Relaxed structures from a DFT study of the aqueous equilibrium [TaF(OH)5]⁻ ⇌ [TaOF(OH)4]²⁻ + H⁺

They can include metastable forms and fragments. Learned potentials proposed many of the starting structures.

A dissolved species (1 F, 4 H, 5 O and 1 Ta atoms, charge -2, singlet), relaxed in B3LYP-D4 in a continuum of water:
11
pbc="F F F"
Ta 0.5 -0.06 -0.101
F -1.557 0.19 0.318
O -0.044 0.44 -2.008
O 2.254 -0.272 -0.456
O -0.025 -1.999 -0.483
O 0.619 1.928 0.363
O 0.633 -0.511 1.889
H -0.205 -0.473 2.371
H -0.988 0.615 -2.13
H -0.964 -2.199 -0.366
H -0.222 2.341 0.603

A dissolved species (1 F, 2 H, 4 O and 1 Ta atoms, charge -2, singlet), relaxed in B3LYP-D4 in a continuum of water:
8
pbc="F F F"
Ta -0.019 -0.182 -0.513
F 1.407 -1.059 -1.644
O -0.364 1.158 -1.703
O 1.569 -0.219 0.813
O -1.239 -1.522 -0.723
O -0.892 0.702 1.116
H 1.351 0.161 1.675
H -1.815 0.96 0.979

A dissolved species (1 F, 4 H, 5 O and 1 Ta atoms, charge -2, singlet), relaxed in B3LYP-D4 in a continuum of water:
11
pbc="F F F"
Ta 0.445 -0.007 -0.01
F -1.578 0.362 0.498
O -0.179 0.359 -1.911
O 2.204 -0.108 -0.408
O -0.112 -1.968 -0.339
O 0.58 1.985 0.427
O 0.621 -0.577 1.927
H -0.21 -0.671 2.414
H -1.138 0.414 -2.027
H -0.363 -2.161 -1.252
H -0.271 2.371 0.68

A dissolved species (1 F, 4 H, 5 O and 1 Ta atoms, charge -2, singlet), relaxed in B3LYP-D4 in a continuum of water:
11
pbc="F F F"
Ta -0.03 -0.087 0.028
F -2.076 0.01 0.441
O -0.499 0.3 -1.949
O 1.764 -0.2 -0.14
O -0.452 -2.023 -0.446
O -0.117 1.939 0.309
O 0.001 -0.451 2.044
H 0.888 -0.573 2.409
H -0.504 1.239 -2.178
H 0.298 -2.56 -0.734
H 0.726 2.405 0.216

A dissolved species (1 F, 2 H, 4 O and 1 Ta atoms, charge -2, singlet), relaxed in B3LYP-D4 in a continuum of water:
8
pbc="F F F"
Ta 0.521 -0.279 0.211
F 2.163 -0.301 -0.972
O -0.221 0.561 -1.529
O 0.605 -2.059 0.603
O 1.309 0.729 1.515
O -1.403 -0.116 0.864
H -1.179 0.697 -1.524
H -1.795 0.768 0.831

A dissolved species with 12 outer waters (1 F, 28 H, 17 O and 1 Ta atoms, charge -2, singlet), relaxed in B3LYP-D4 in a continuum of water:
47
pbc="F F F"
Ta -1.135 -0.966 0.408
F -3.068 -0.357 1.008
O -1.515 0.016 -1.345
O 0.456 -1.625 -0.162
O -2.18 -2.608 -0.151
O -0.572 0.885 1.088
O -0.923 -1.629 2.308
H -1.584 -1.356 2.961
H -2.251 0.644 -1.353
H -3.128 -2.577 0.046
H -0.529 1.02 2.055
O -0.604 3.856 -2.204
H -0.064 3.029 -2.269
H 0.041 4.561 -2.045
O -3.059 0.782 3.485
H -2.111 0.952 3.651
H -3.085 0.407 2.577
O 1.431 -0.903 3.47
H 0.613 -1.263 3.037
H 2.066 -0.814 2.733
O 0.722 1.442 -2.178
H -0.086 0.946 -1.893
H 1.217 1.586 -1.333
O -0.232 1.248 3.899
H 0.206 2.095 4.071
H 0.49 0.574 3.842
O 1.786 -1.167 -2.476
H 1.596 -0.205 -2.53
H 1.313 -1.422 -1.64
O 4.318 -1.357 -1.398
H 4.844 -0.598 -1.692
H 3.456 -1.272 -1.878
O 1.848 1.749 0.317
H 2.362 0.935 0.515
H 0.939 1.498 0.636
O 2.821 -0.82 0.925
H 3.489 -1.019 0.232
H 1.971 -1.155 0.539
O -0.864 -1.352 -3.656
H -1.196 -0.841 -2.878
H 0.096 -1.401 -3.479
O -1.955 3.09 0.188
H -1.49 3.383 -0.624
H -1.457 2.291 0.49
O -1.7 -3.814 -2.567
H -1.891 -3.448 -1.669
H -1.403 -3.019 -3.061

A dissolved species with 12 outer waters (1 F, 28 H, 17 O and 1 Ta atoms, charge -2, singlet), relaxed in B3LYP-D4 in a continuum of water:
47
pbc="F F F"
Ta -1.088 -0.248 0.459
F -3.141 -0.524 0.698
O -1.71 0.444 -1.358
O 0.666 0.089 0.08
O -1.159 -2.179 -0.105
O -1.416 1.592 1.305
O -0.809 -0.937 2.357
H -0.51 -0.27 2.997
H -1.022 0.848 -1.906
H -0.311 -2.599 -0.315
H -2.3 1.736 1.695
O 3.519 -1.91 1.742
H 3.266 -0.963 1.82
H 3.716 -2.035 0.784
O 2.524 0.692 1.868
H 3.101 1.371 1.486
H 1.848 0.491 1.158
O 0.385 1.794 3.396
H 1.201 1.461 2.966
H -0.269 1.815 2.656
O -4.205 1.47 2.112
H -4.302 1.189 3.034
H -3.966 0.649 1.621
O 1.269 2.284 -1.412
H 1.103 1.481 -0.858
H 0.542 2.89 -1.141
O 4.048 -2.236 -0.98
H 4.787 -1.666 -1.241
H 3.251 -1.848 -1.429
O 1.042 -2.998 2.521
H 0.397 -2.254 2.447
H 1.9 -2.626 2.216
O -3.79 -0.481 -2.762
H -3.012 -0.09 -2.274
H -3.581 -0.369 -3.701
O 1.742 -1.281 -2.021
H 1.707 -0.594 -2.724
H 1.343 -0.827 -1.237
O 1.376 0.913 -3.755
H 2.136 1.231 -4.263
H 1.316 1.518 -2.97
O -3.147 -3.065 -1.809
H -2.431 -2.793 -1.188
H -3.436 -2.215 -2.208
O -0.883 3.688 -0.318
H -0.602 4.419 0.251
H -1.094 2.941 0.307
